Relaxed structures from a DFT study of Cl substituting for Cu at the coincidence interface of Al-terminated θ-CuAl2(001) with TiN(001)

They can include metastable forms and reference structures, such as a clean host or a free molecule. Learned potentials proposed many of the starting structures, and made any amorphous part.

A periodic cell (Al48ClCu23N32Ti32), relaxed in r2SCAN with the first 28 atoms held:
136
Lattice="6.0007 6.0007 0 -6.0007 6.0007 0 0 0 23.5933" pbc="T T T"
N 0.002 0.001 19.098
Ti 1.493 1.511 19.114
N -2.999 3.001 19.098
N 0.002 3.002 19.076
N 3.002 3.002 19.098
Ti -4.49 4.511 19.114
Ti -1.49 4.492 19.114
Ti 1.511 4.511 19.114
N -2.999 6.002 19.076
N 0.002 6.002 19.098
N 3.002 6.002 19.076
Ti -1.508 7.493 19.114
Ti 1.493 7.511 19.114
Ti 4.493 7.493 19.114
N 0.002 9.002 19.076
Ti -1.49 10.494 19.114
Cu 0.002 0.001 21.013
Cu -2.999 3.001 21.013
Cu 3.002 3.002 21.013
Cu 0.002 6.002 21.013
Al 0.997 2.007 22.212
Al -0.994 3.996 22.212
Al -3.994 5.007 22.212
Al 2.007 5.007 22.212
Al -2.004 6.997 22.212
Al 3.997 6.997 22.212
Al 0.997 8.007 22.212
Al -0.994 9.998 22.212
Al -0.942 2.017 1.007
Al 0.962 3.923 0.985
Al -2.033 5.012 1.007
Al 3.964 5.02 1.008
Al -3.949 6.934 0.988
Al 2.057 6.934 0.985
Al -0.938 8.022 1.001
Al 0.966 9.928 0.999
Cu 0.027 5.958 2.189
Cu -2.986 8.958 2.199
Cu 3.016 8.951 2.219
Cu 0.018 11.961 2.212
Al 0.99 1.98 3.394
Al -0.928 3.905 3.371
Al -3.941 4.984 3.388
Al 2.061 4.971 3.374
Al -2.015 6.907 3.354
Al 3.989 6.906 3.398
Al 0.978 7.989 3.398
Al -0.938 9.909 3.378
Cu 0.036 5.936 4.571
Cu -2.97 8.929 4.595
Cu 3.029 8.928 4.621
Cu 0.022 11.934 4.61
Al -2.022 4.976 5.719
Al -0.894 8.007 5.728
Al -0.914 1.988 5.817
Al 1.004 3.885 5.775
Al 3.991 4.936 5.791
Al -3.93 6.872 5.774
Al 2.11 6.864 5.776
Al 0.987 9.906 5.803
Cu 0.089 5.939 6.968
Cu -2.966 8.89 7.041
Cu 3.03 8.921 7.034
Cu 0.013 11.934 7.036
Al -2.037 6.754 7.857
Al 0.917 2.038 8.045
Al -0.989 3.996 8.085
Al 2.104 4.925 8.112
Al 3.955 6.868 8.15
Al 1.003 7.983 8.093
Al -0.979 9.923 8.128
Al -3.984 4.936 8.151
Cu 0.129 5.909 9.492
Cu -2.96 2.976 9.566
Cu 5.961 5.998 9.562
Al -0.772 8.189 10.124
Cl -2.829 6.744 10.48
Al 1.132 1.837 10.732
Al -1.189 4.206 10.736
Al 1.2 10.186 10.673
Al 1.598 4.461 10.816
Al 4.288 4.596 10.76
Al 1.667 7.334 10.79
Al 4.443 7.444 10.844
N -4.506 4.508 12.622
N 1.478 1.517 12.723
N -1.514 4.53 12.654
Ti -3.032 3.064 12.828
N 1.48 4.522 12.81
N 4.495 4.514 12.765
Ti -5.97 5.977 12.81
N 1.497 7.503 12.754
N 4.48 7.51 12.793
Ti -0.089 8.949 12.825
Ti 0.008 3.035 12.901
Ti -0.053 6.046 12.857
Ti 2.982 5.973 12.883
Ti -2.959 6.08 12.886
N -1.508 7.506 12.863
Ti -2.976 8.98 12.883
Ti 1.484 10.5 14.837
N -0.006 0.006 14.886
Ti 1.46 1.512 14.883
N -3.008 3.01 14.889
N -0.011 3.007 14.929
N 2.992 3.012 14.912
Ti -1.505 4.486 14.851
Ti 1.498 4.519 14.907
Ti 4.497 4.533 14.88
N -3.013 6.008 14.895
N -0.005 6.011 14.902
N 2.996 6.011 14.922
Ti -1.494 7.519 14.945
Ti 1.517 7.507 14.872
Ti 4.485 7.501 14.871
N -0.001 9.01 14.897
N -1.504 1.503 17.039
N 1.494 1.506 17.043
Ti -3.012 3.017 17.005
Ti -0.006 3.006 17.006
N -4.501 4.507 17.026
N -1.503 4.505 17.035
N 1.498 4.508 17.048
N 4.502 4.503 17.045
Ti -5.989 5.997 17.01
Ti -3.005 6.004 16.992
Ti -0.012 6.011 17.015
Ti 2.998 6.008 17.009
N 1.496 7.51 17.04
Ti -2.998 8.996 17.011
Ti 0.006 9.008 17.009
N -1.504 7.504 17.063
Cu -2.992 2.991 23.414
Cu 0.004 5.989 23.402
Cu -2.99 8.993 23.407
Cu 0 11.989 23.413

A slab (Al48ClCu23N32Ti32), relaxed in r2SCAN with the first 28 atoms held:
136
Lattice="6.0007 6.0007 0 -6.0007 6.0007 0 0 0 34.26" pbc="T T F"
N 0.001 3.001 12.831
N -2.999 6.002 12.831
N 3.002 6.001 12.831
N 0.001 9.002 12.831
N 0.001 0.001 12.852
Ti 1.492 1.51 12.868
N -2.999 3.001 12.852
N 3.002 3.001 12.852
Ti -4.491 4.51 12.868
Ti -1.49 4.492 12.868
Ti 1.51 4.51 12.868
N 0.001 6.001 12.852
Ti -1.508 7.493 12.868
Ti 1.492 7.511 12.868
Ti 4.493 7.492 12.868
Ti -1.49 10.493 12.868
Cu 0.001 0.001 14.768
Cu -2.999 3.001 14.768
Cu 3.002 3.001 14.768
Cu 0.001 6.001 14.768
Al 0.996 2.006 15.966
Al -0.994 3.996 15.966
Al -3.994 5.006 15.966
Al 2.007 5.006 15.966
Al -2.004 6.997 15.966
Al 3.997 6.996 15.966
Al 0.996 8.007 15.966
Al -0.994 9.997 15.966
N -1.499 1.501 6.491
N 1.501 1.501 6.493
N -4.499 4.501 6.492
N -1.499 4.501 6.493
N 1.501 4.501 6.492
N 4.502 4.501 6.493
N -1.499 7.502 6.492
N 1.501 7.502 6.493
Ti 0.001 0.001 6.655
Ti -2.999 3.001 6.655
Ti 0.001 3.001 6.654
Ti 3.001 3.001 6.655
Ti -2.999 6.001 6.654
Ti 0.001 6.001 6.655
Ti 3.002 6.002 6.654
Ti 0.001 9.002 6.654
N 0.001 0.001 8.643
N -2.999 3.001 8.644
N 0.001 3.001 8.63
N 3.002 3.001 8.643
N -2.999 6.002 8.631
N 0.001 6.001 8.643
N 3.002 6.001 8.63
N 0.001 9.002 8.63
Ti -1.5 1.5 8.661
Ti 1.501 1.502 8.662
Ti -4.499 4.502 8.661
Ti -1.499 4.501 8.661
Ti 1.502 4.502 8.662
Ti -1.499 7.501 8.662
Ti 1.501 7.503 8.661
Ti -1.499 10.501 8.662
Ti 0.001 3.001 10.745
Ti -2.999 6.002 10.745
Ti 3.002 6.002 10.745
Ti 0.001 9.002 10.745
Ti 0.001 0.001 10.752
N -1.5 1.499 10.802
N 1.5 1.502 10.802
Ti -2.999 3 10.752
Ti 3.001 3.001 10.752
N -4.497 4.503 10.803
N -1.498 4.5 10.802
N 1.503 4.503 10.803
Ti 0.002 6.002 10.751
N -1.501 7.5 10.803
N 1.5 7.503 10.802
N -1.497 10.5 10.802
Cu -3 3 17.175
Cu -5.997 6.001 17.172
Cu 0.001 6.002 17.173
Cu -2.999 8.999 17.173
Al 3.958 5.042 18.346
Al -3.948 6.955 18.346
Al -0.954 2.045 18.353
Al 0.954 3.956 18.357
Al -2.037 5.032 18.359
Al 2.055 6.952 18.353
Al -0.948 8.051 18.357
Al 0.959 9.954 18.362
Cu -5.995 6.004 19.562
Cu 0.005 6.004 19.564
Cu -3 8.999 19.568
Cu 3.002 8.993 19.581
Al 0.961 2.044 20.742
Al -0.956 3.959 20.75
Al -3.951 5.037 20.741
Al 2.036 5.03 20.75
Al -2.035 6.961 20.741
Al 3.955 6.951 20.737
Al -0.966 9.964 20.733
Al 0.963 8.036 20.754
Cu -0.002 11.997 21.94
Cu -2.99 2.992 21.988
Cu 0 5.997 21.952
Cu -2.993 8.992 21.962
Al 0.971 3.947 23.138
Al 3.943 5.045 23.13
Al -3.957 6.967 23.144
Al -0.96 8.021 23.141
Al 0.962 9.943 23.128
Al -0.936 2.051 23.162
Al -2.05 5.043 23.168
Al 2.041 6.951 23.155
Cu 0.002 0.015 24.316
Cu -2.979 3.003 24.401
Cu -0.019 5.976 24.363
Cu -2.981 8.989 24.406
Al 2.059 5.055 25.394
Al -2.086 6.933 25.447
Al -0.866 9.896 25.371
Al -0.838 3.852 25.537
Al -3.99 5.061 25.466
Al 3.995 6.964 25.537
Al 1.008 7.965 25.525
Al 1.081 1.944 25.594
Cu -0.076 11.905 26.778
Cu -2.932 2.952 26.89
Cu -0.089 5.932 26.865
Al 3.838 4.688 27.613
Al -2.285 5.204 27.568
Al -0.937 8.148 27.62
Al 1.151 3.947 27.693
Al 0.925 9.866 27.685
Al 2.008 6.745 27.76
Al 4.495 7.419 28.22
Al 1.073 1.437 28.261
Cl -3.27 6.355 29.453

A slab (Al48ClCu23N32Ti32), relaxed in r2SCAN with the first 28 atoms held:
136
Lattice="6.0007 6.0007 0 -6.0007 6.0007 0 0 0 34.26" pbc="T T F"
N 0.001 3.001 12.831
N -2.999 6.002 12.831
N 3.002 6.001 12.831
N 0.001 9.002 12.831
N 0.001 0.001 12.852
Ti 1.492 1.51 12.868
N -2.999 3.001 12.852
N 3.002 3.001 12.852
Ti -4.491 4.51 12.868
Ti -1.49 4.492 12.868
Ti 1.51 4.51 12.868
N 0.001 6.001 12.852
Ti -1.508 7.493 12.868
Ti 1.492 7.511 12.868
Ti 4.493 7.492 12.868
Ti -1.49 10.493 12.868
Cu 0.001 0.001 14.768
Cu -2.999 3.001 14.768
Cu 3.002 3.001 14.768
Cu 0.001 6.001 14.768
Al 0.996 2.006 15.966
Al -0.994 3.996 15.966
Al -3.994 5.006 15.966
Al 2.007 5.006 15.966
Al -2.004 6.997 15.966
Al 3.997 6.996 15.966
Al 0.996 8.007 15.966
Al -0.994 9.997 15.966
N -1.499 1.501 6.492
N 1.501 1.501 6.493
N -4.499 4.501 6.492
N -1.499 4.501 6.493
N 1.502 4.501 6.492
N 4.502 4.501 6.494
N -1.499 7.502 6.492
N 1.502 7.502 6.493
Ti 0.001 0.001 6.656
Ti -2.999 3.001 6.655
Ti 0.001 3.001 6.654
Ti 3.002 3.001 6.655
Ti -2.999 6.001 6.654
Ti 0.001 6.001 6.655
Ti 3.002 6.002 6.654
Ti 0.001 9.002 6.654
N 0.001 0.001 8.643
N -2.999 3.001 8.643
N 0.001 3.001 8.63
N 3.002 3.001 8.642
N -2.999 6.001 8.631
N 0.001 6.002 8.643
N 3.002 6.002 8.63
N 0.001 9.002 8.63
Ti -1.5 1.501 8.662
Ti 1.501 1.502 8.662
Ti -4.498 4.502 8.662
Ti -1.499 4.501 8.661
Ti 1.501 4.502 8.662
Ti -1.499 7.501 8.662
Ti 1.501 7.502 8.661
Ti -1.499 10.501 8.662
Ti 0.001 3.001 10.744
Ti -2.999 6.001 10.745
Ti 3.001 6.002 10.745
Ti 0.002 9.002 10.744
Ti 0.001 0.001 10.751
N 1.5 1.503 10.803
Ti -2.999 3.001 10.753
Ti 3.002 3.001 10.752
N -4.498 4.503 10.803
N -1.497 4.5 10.802
N 1.503 4.503 10.802
Ti 0.001 6.001 10.753
N -1.501 7.5 10.803
N 1.5 7.503 10.802
N 4.5 7.5 10.803
N -1.497 10.5 10.803
Cu 0.002 0.001 17.178
Cu -2.997 3 17.17
Cu 0.003 6.001 17.169
Cu -2.996 9 17.182
Al -2.035 5.041 18.348
Al 2.049 6.955 18.341
Al -0.944 2.045 18.357
Al 0.961 3.953 18.351
Al 3.959 5.04 18.365
Al -3.951 6.953 18.363
Al -0.944 8.047 18.354
Al 0.954 9.958 18.354
Cu -2.995 2.996 19.553
Cu -5.998 6.001 19.581
Cu 0.011 5.996 19.56
Cu -2.993 8.991 19.586
Al -0.94 3.949 20.724
Al -3.957 5.042 20.734
Al 2.056 5.024 20.742
Al -2.023 6.954 20.75
Al 3.973 6.957 20.744
Al 0.967 8.028 20.736
Al 0.976 2.026 20.775
Al -0.952 9.957 20.764
Cu -2.991 3.001 21.922
Cu 0.027 5.976 21.941
Cu -2.979 8.987 21.982
Cu 0.007 11.989 21.983
Al -0.934 2.024 23.143
Al -2.04 5.057 23.112
Al 2.093 6.915 23.11
Al 0.931 9.931 23.125
Al 1.001 3.917 23.169
Al 3.997 4.983 23.217
Al -3.972 6.969 23.199
Al -0.951 8.013 23.158
Cu 0.056 5.946 24.319
Cu 2.993 8.997 24.273
Cu -2.98 8.951 24.436
Cu 0.008 11.963 24.414
Al -0.915 3.875 25.407
Al 0.932 8.032 25.429
Al -3.943 5.019 25.455
Al -2 6.891 25.461
Al 3.971 6.986 25.451
Al 2.135 4.967 25.568
Al 1.054 1.98 25.655
Al -1.079 9.949 25.673
Cu -3.007 3.039 26.702
Cu 0.131 5.879 26.741
Cu -5.956 5.968 26.93
Al -3.597 6.564 27.704
Al 0.824 9.79 27.715
Al -1.037 2.026 27.807
Al 0.926 3.806 27.786
Al 3.813 5.393 27.838
Al 1.928 7.178 27.842
Al -0.928 7.814 27.763
Al -1.701 4.753 27.911
Cl 2.607 3.876 29.402

A slab (Al48ClCu23N32Ti32), relaxed in r2SCAN with the first 28 atoms held:
136
Lattice="6.0007 6.0007 0 -6.0007 6.0007 0 0 0 34.26" pbc="T T F"
N 0.001 3.001 12.831
N -2.999 6.002 12.831
N 3.002 6.001 12.831
N 0.001 9.002 12.831
N 0.001 0.001 12.852
Ti 1.492 1.51 12.868
N -2.999 3.001 12.852
N 3.002 3.001 12.852
Ti -4.491 4.51 12.868
Ti -1.49 4.492 12.868
Ti 1.51 4.51 12.868
N 0.001 6.001 12.852
Ti -1.508 7.493 12.868
Ti 1.492 7.511 12.868
Ti 4.493 7.492 12.868
Ti -1.49 10.493 12.868
Cu 0.001 0.001 14.768
Cu -2.999 3.001 14.768
Cu 3.002 3.001 14.768
Cu 0.001 6.001 14.768
Al 0.996 2.006 15.966
Al -0.994 3.996 15.966
Al -3.994 5.006 15.966
Al 2.007 5.006 15.966
Al -2.004 6.997 15.966
Al 3.997 6.996 15.966
Al 0.996 8.007 15.966
Al -0.994 9.997 15.966
Cl -2.999 6 4.073
Ti -2.999 6.002 6.413
N -1.498 1.502 6.501
N 1.488 1.513 6.541
N -1.485 4.489 6.541
N 1.501 4.5 6.501
N -1.486 7.514 6.541
N 1.5 7.502 6.502
N -1.498 10.501 6.502
N 1.489 10.49 6.541
Ti -2.999 3.006 6.647
Ti -5.995 6.002 6.648
Ti -0.003 6.001 6.648
Ti 3.002 6.001 6.648
Ti -3 8.997 6.647
Ti 0.001 3.001 6.657
Ti 0.001 9.002 6.657
N 0.002 0.001 8.639
N -2.999 3.002 8.639
N 0.001 3.001 8.627
N -2.999 6.001 8.599
N 0.001 6.001 8.639
N 3.002 6.001 8.627
N -3 9.001 8.638
N 0.001 9.002 8.629
Ti -1.5 1.503 8.658
Ti -4.472 4.527 8.658
Ti -1.526 4.526 8.658
Ti 1.502 4.499 8.658
Ti -4.472 7.477 8.658
Ti -1.526 7.476 8.658
Ti 1.501 7.505 8.659
Ti -1.498 10.498 8.659
Ti 0 0.002 10.75
Ti -2.998 3 10.749
Ti 0.002 3.001 10.748
Ti 3.001 3.002 10.75
Ti 0.003 6 10.749
Ti 3.002 6.001 10.743
Ti 0.001 9.002 10.747
N 1.5 1.502 10.802
N -4.497 4.504 10.803
N -1.497 4.5 10.802
N 1.503 4.503 10.802
Ti -2.999 6.002 10.764
N -1.501 7.499 10.802
N 1.499 7.503 10.802
N 4.5 7.5 10.802
N -1.497 10.5 10.802
Cu 0.002 0.001 17.175
Cu -2.999 3.001 17.179
Cu 3.002 3.001 17.17
Cu 0.001 6.001 17.174
Al 0.953 3.955 18.349
Al 3.956 5.046 18.346
Al -3.954 6.957 18.347
Al -0.95 8.048 18.349
Al -0.953 2.048 18.36
Al -2.046 5.043 18.359
Al 2.048 6.96 18.359
Al 0.956 9.955 18.36
Cu 0.001 0.001 19.567
Cu -2.999 3.001 19.584
Cu 3.002 3.001 19.558
Cu 0.001 6.002 19.569
Al 0.962 2.04 20.734
Al 2.04 5.038 20.731
Al -2.037 6.966 20.731
Al -0.96 9.964 20.734
Al -0.963 3.962 20.755
Al -3.96 5.036 20.753
Al 3.962 6.967 20.753
Al 0.965 8.041 20.754
Cu 0.001 0.001 21.949
Cu 3.001 3.002 21.938
Cu -2.999 3.002 21.992
Cu 0.001 6.002 21.951
Al 0.957 3.953 23.133
Al 3.952 5.047 23.131
Al -3.95 6.957 23.131
Al -0.955 8.051 23.133
Al -0.967 2.045 23.172
Al -2.041 5.032 23.171
Al 2.043 6.972 23.171
Al 0.969 9.959 23.172
Cu 0.001 0.001 24.34
Cu 0.001 6.002 24.342
Cu -2.999 3.002 24.425
Cu 3.001 3.002 24.36
Al 0.939 2.081 25.413
Al 2.085 5.063 25.41
Al -2.082 6.941 25.409
Al -0.937 9.923 25.413
Al -0.961 3.995 25.565
Al -3.989 5.041 25.558
Al 3.992 6.963 25.558
Al 0.964 8.009 25.566
Cu 0.001 0.002 26.824
Cu 0.001 6.002 26.828
Cu -2.999 3.002 26.948
Al -0.744 2.178 27.729
Al 1.22 3.954 27.706
Al 3.96 4.775 27.712
Al -2.182 5.264 27.729
Al 2.185 6.741 27.729
Al -3.957 7.229 27.712
Al -1.217 8.05 27.706
Al 0.747 9.827 27.729
